Relaxed structures: P63/mmc BN(0001) on P63/m Sr3GaN3(0001)

9 cells of BN(0001) on 1 of Sr3GaN3(0001), with [2-1-10] along [11-20]; the film is strained by +0.6% and +0.6% in the plane and +0.5% along its normal. The learned potential PET-MAD placed the film on the substrate, for up to three pairs of terminations. DFT then relaxed up to 6 Å on each side of the interface, with the rest of the substrate held and the rest of the film rigid, and the same atoms of each slab alone.

The strained slab of P63/mmc BN(0001) alone (54 B and 54 N atoms), relaxed in r2SCAN+rVV10:
108
Lattice="7.5487 0 0 -3.7743 6.5373 0 0 0 30.24" pbc="T T F"
N 2 0.114 6.78
N 4.516 0.114 6.78
N 7.032 0.114 6.78
B -0.516 1.567 6.78
B 2.001 1.566 6.781
B 4.517 1.566 6.781
N 0.742 2.293 6.78
N 3.258 2.293 6.78
N 5.774 2.293 6.78
B -1.774 3.746 6.779
B 0.742 3.746 6.78
B 3.259 3.745 6.78
N -0.516 4.472 6.78
N 2 4.472 6.78
N 4.516 4.472 6.78
B -3.032 5.925 6.78
B -0.516 5.925 6.78
B 2 5.925 6.78
B 1.996 0.109 10.123
B 4.512 0.109 10.123
B 7.028 0.109 10.123
N -0.52 1.562 10.123
N 1.996 1.562 10.123
N 4.512 1.562 10.123
B 0.738 2.288 10.123
B 3.254 2.288 10.123
B 5.77 2.288 10.123
N -1.779 3.741 10.123
N 0.737 3.741 10.123
N 3.254 3.741 10.123
B -0.52 4.468 10.123
B 1.996 4.467 10.123
B 4.512 4.467 10.123
N -3.037 5.92 10.123
N -0.52 5.92 10.123
N 1.996 5.92 10.123
N 1.988 0.117 13.498
N 4.504 0.117 13.498
N 7.021 0.117 13.498
B -0.528 1.569 13.498
B 1.988 1.569 13.498
B 4.504 1.569 13.498
N 0.73 2.296 13.498
N 3.246 2.296 13.498
N 5.763 2.296 13.498
B -1.786 3.748 13.498
B 0.73 3.748 13.498
B 3.246 3.748 13.498
N -0.528 4.475 13.498
N 1.988 4.475 13.498
N 4.504 4.475 13.498
B -3.044 5.928 13.498
B -0.528 5.928 13.498
B 1.988 5.928 13.498
B 1.988 0.117 16.75
B 4.504 0.117 16.75
B 7.021 0.117 16.75
N -0.528 1.569 16.75
N 1.988 1.569 16.75
N 4.504 1.569 16.75
B 0.73 2.296 16.75
B 3.246 2.296 16.75
B 5.763 2.296 16.75
N -1.786 3.748 16.75
N 0.73 3.748 16.75
N 3.246 3.748 16.75
B -0.528 4.475 16.75
B 1.988 4.475 16.75
B 4.504 4.475 16.75
N -3.044 5.928 16.75
N -0.528 5.928 16.75
N 1.988 5.928 16.75
N 1.979 0.107 20.137
N 4.495 0.107 20.137
N 7.011 0.107 20.137
B -0.537 1.559 20.137
B 1.979 1.559 20.137
B 4.495 1.559 20.137
N 0.721 2.286 20.137
N 3.237 2.286 20.137
N 5.753 2.286 20.137
B -1.795 3.738 20.137
B 0.721 3.738 20.137
B 3.237 3.738 20.137
N -0.537 4.465 20.137
N 1.979 4.465 20.137
N 4.495 4.465 20.137
B -3.053 5.918 20.137
B -0.537 5.918 20.137
B 1.979 5.918 20.137
B 2.006 0.118 23.46
B 4.522 0.118 23.46
B 7.038 0.118 23.46
N -0.511 1.571 23.461
N 2.006 1.571 23.461
N 4.522 1.571 23.461
B 0.748 2.297 23.46
B 3.264 2.297 23.46
B 5.78 2.297 23.46
N -1.769 3.75 23.461
N 0.747 3.75 23.461
N 3.264 3.75 23.461
B -0.51 4.476 23.46
B 2.006 4.476 23.46
B 4.522 4.476 23.46
N -3.027 5.929 23.461
N -0.511 5.929 23.461
N 2.006 5.929 23.461
